Relaxed structures from a DFT study of B on In's site in free-standing monolayer InSe

They can include metastable forms and reference structures, such as a clean host or a free molecule. Learned potentials proposed many of the starting structures, and made any amorphous part.

A slab (BIn127Se128), relaxed in r2SCAN+rVV10:
256
Lattice="32.0571 0 0 -16.0285 27.7622 0 0 0 21" pbc="T T F"
Se 4.029 2.326 7.766
Se 28.027 2.326 7.767
Se -2.002 5.785 7.815
Se 2.001 5.786 7.815
Se -12.018 23.136 7.814
Se 12.018 23.137 7.814
Se 16.028 23.109 7.765
Se -10.016 26.601 7.812
Se 10.017 26.602 7.814
Se 8.022 2.312 7.868
Se 12.025 2.313 7.889
Se 16.029 2.312 7.899
Se 20.032 2.313 7.889
Se 24.036 2.312 7.869
Se 6.013 5.791 7.868
Se 10.02 5.785 7.886
Se 14.026 5.783 7.899
Se 18.031 5.783 7.9
Se 22.037 5.785 7.887
Se 26.043 5.791 7.868
Se -4.007 9.251 7.882
Se 0 9.257 7.864
Se 4.007 9.251 7.882
Se 8.015 9.258 7.889
Se 12.021 9.255 7.899
Se 16.028 9.254 7.902
Se 20.036 9.255 7.9
Se 24.042 9.258 7.889
Se -6.011 12.723 7.898
Se -2.004 12.726 7.887
Se 2.004 12.726 7.886
Se 6.011 12.723 7.897
Se 10.017 12.725 7.899
Se 14.024 12.724 7.899
Se 18.033 12.724 7.899
Se 22.04 12.725 7.899
Se -8.016 16.195 7.898
Se -4.008 16.194 7.896
Se 0 16.195 7.895
Se 4.008 16.194 7.895
Se 8.016 16.196 7.897
Se 12.019 16.192 7.888
Se 16.029 16.193 7.886
Se 20.038 16.192 7.889
Se -10.021 19.666 7.882
Se -6.009 19.664 7.887
Se -2.003 19.665 7.896
Se 2.003 19.665 7.895
Se 6.01 19.664 7.887
Se 10.021 19.667 7.882
Se 14.02 19.66 7.868
Se 18.037 19.659 7.868
Se -8.011 23.133 7.864
Se -4.005 23.134 7.887
Se 0 23.136 7.896
Se 4.006 23.135 7.887
Se 8.012 23.134 7.864
Se -6.013 26.607 7.882
Se -2.005 26.606 7.898
Se 2.005 26.606 7.898
Se 6.014 26.607 7.882
Se -0.001 2.183 7.983
Se -14.138 26.671 7.983
Se 14.139 26.671 7.986
In 4.01 0.022 9.057
In 28.048 0.023 9.059
In 2.025 3.459 9.059
In 5.995 3.462 9.114
In 26.061 3.462 9.115
In 30.032 3.459 9.059
In -3.99 6.923 9.135
In 0 6.925 9.107
In 3.99 6.923 9.134
In -12.027 20.845 9.134
In 12.027 20.846 9.134
In 16.029 20.839 9.115
In -10.03 24.3 9.106
In 10.031 24.299 9.107
In 14.045 24.278 9.059
In 18.012 24.278 9.058
In -8.038 27.755 9.133
In 8.038 27.755 9.135
In 12.014 0 9.166
In 16.028 -0.002 9.174
In 20.043 0 9.166
In 10.016 3.468 9.156
In 14.024 3.468 9.172
In 18.033 3.468 9.173
In 22.041 3.468 9.157
In 8.011 6.94 9.156
In 12.019 6.939 9.171
In 16.028 6.94 9.176
In 20.038 6.939 9.171
In 24.045 6.94 9.157
In -6.007 10.405 9.166
In -2 10.407 9.151
In 2 10.406 9.151
In 6.007 10.404 9.167
In 10.015 10.411 9.172
In 14.024 10.411 9.176
In 18.033 10.411 9.176
In 22.042 10.411 9.173
In -8.013 13.882 9.174
In -4.005 13.88 9.169
In 0 13.879 9.165
In 4.005 13.88 9.169
In 8.013 13.882 9.174
In 12.02 13.883 9.172
In 16.028 13.884 9.17
In 20.037 13.883 9.172
In -10.021 17.358 9.166
In -6.011 17.354 9.169
In -2.004 17.351 9.171
In 2.004 17.351 9.171
In 6.011 17.354 9.169
In 10.021 17.358 9.164
In 14.024 17.354 9.156
In 18.033 17.354 9.156
In -8.016 20.827 9.151
In -4.009 20.823 9.166
In 0 20.822 9.171
In 4.009 20.823 9.165
In 8.016 20.827 9.151
In -6.016 24.291 9.151
In -2.006 24.291 9.169
In 2.006 24.291 9.169
In 6.016 24.291 9.151
In 0.001 0.001 9.565
In 3.936 0.059 11.828
In 28.123 0.059 11.83
In 2.017 3.376 11.83
In 30.04 3.376 11.83
In 14.113 24.326 11.829
In 17.943 24.327 11.828
B 0.001 0.001 11.89
In 5.989 3.458 11.903
In 10.007 3.464 11.94
In 22.05 3.464 11.941
In 26.069 3.458 11.905
In -3.968 6.884 11.924
In 0 6.893 11.892
In 3.968 6.884 11.923
In 8.003 6.934 11.94
In 24.054 6.934 11.941
In -1.996 10.389 11.936
In 1.996 10.388 11.935
In 10.03 17.374 11.949
In 14.025 17.364 11.94
In 18.032 17.364 11.94
In -8.029 20.839 11.936
In 8.03 20.839 11.935
In 16.029 20.848 11.905
In -12.051 20.884 11.923
In 12.051 20.884 11.923
In -10.059 24.316 11.891
In -6.034 24.296 11.935
In 6.034 24.296 11.935
In 10.059 24.316 11.892
In -8.083 27.756 11.922
In 8.083 27.757 11.923
In 11.996 -0.001 11.951
In 20.062 -0.001 11.951
In 14.02 3.465 11.958
In 18.037 3.465 11.958
In 12.015 6.937 11.956
In 16.028 6.938 11.961
In 20.042 6.937 11.956
In -5.997 10.389 11.951
In 5.996 10.389 11.953
In 10.011 10.409 11.957
In 14.023 10.412 11.961
In 18.034 10.412 11.961
In 22.046 10.409 11.958
In -8.012 13.883 11.96
In -4.003 13.874 11.954
In 0 13.871 11.951
In 4.003 13.874 11.953
In 8.012 13.883 11.959
In 12.019 13.888 11.957
In 16.028 13.889 11.955
In 20.038 13.888 11.958
In -10.03 17.375 11.951
In -6.015 17.358 11.954
In -2.005 17.35 11.956
In 2.005 17.35 11.956
In 6.015 17.358 11.953
In -4.016 20.827 11.951
In 0 20.824 11.956
In 4.016 20.827 11.951
In -2.012 24.292 11.954
In 2.012 24.292 11.954
In 0 27.759 11.96
Se 0 1.901 12.828
Se -14.381 26.812 12.825
Se 14.382 26.812 12.826
Se 3.993 2.305 13.198
Se 7.986 2.308 13.193
Se 12.007 2.312 13.226
Se 16.028 2.312 13.233
Se 20.05 2.312 13.226
Se 24.07 2.308 13.193
Se 28.065 2.305 13.2
Se -1.959 5.668 13.166
Se 1.959 5.668 13.166
Se 5.992 5.763 13.194
Se 10.004 5.776 13.22
Se 14.02 5.781 13.231
Se 18.037 5.781 13.232
Se 22.053 5.776 13.22
Se 26.065 5.763 13.194
Se -3.986 9.203 13.203
Se 0 9.198 13.194
Se 3.987 9.203 13.202
Se 8.006 9.243 13.228
Se 24.051 9.243 13.226
Se 12.016 9.252 13.231
Se 16.028 9.254 13.235
Se 20.041 9.252 13.232
Se -6.005 12.709 13.225
Se -2.001 12.701 13.22
Se 2.002 12.7 13.22
Se 6.005 12.709 13.224
Se 10.016 12.725 13.232
Se 14.025 12.73 13.231
Se 18.032 12.73 13.231
Se 22.041 12.725 13.233
Se -8.025 16.207 13.225
Se -4.012 16.192 13.227
Se 0 16.187 13.227
Se 4.012 16.192 13.227
Se 8.025 16.207 13.224
Se 12.027 16.208 13.225
Se 16.029 16.211 13.22
Se 20.03 16.208 13.226
Se -10.052 19.708 13.202
Se -6.029 19.679 13.221
Se -2.01 19.668 13.227
Se 2.01 19.668 13.227
Se 6.029 19.679 13.221
Se 10.052 19.708 13.202
Se 14.034 19.692 13.193
Se 18.023 19.692 13.194
Se -4.029 23.144 13.221
Se 0 23.141 13.227
Se 4.029 23.144 13.22
Se -12.099 23.232 13.165
Se -8.063 23.163 13.193
Se 8.063 23.163 13.193
Se 12.099 23.232 13.167
Se 16.029 23.152 13.2
Se -10.14 26.624 13.167
Se -6.065 26.613 13.202
Se -2.02 26.608 13.225
Se 2.02 26.608 13.225
Se 6.065 26.613 13.203
Se 10.14 26.625 13.167
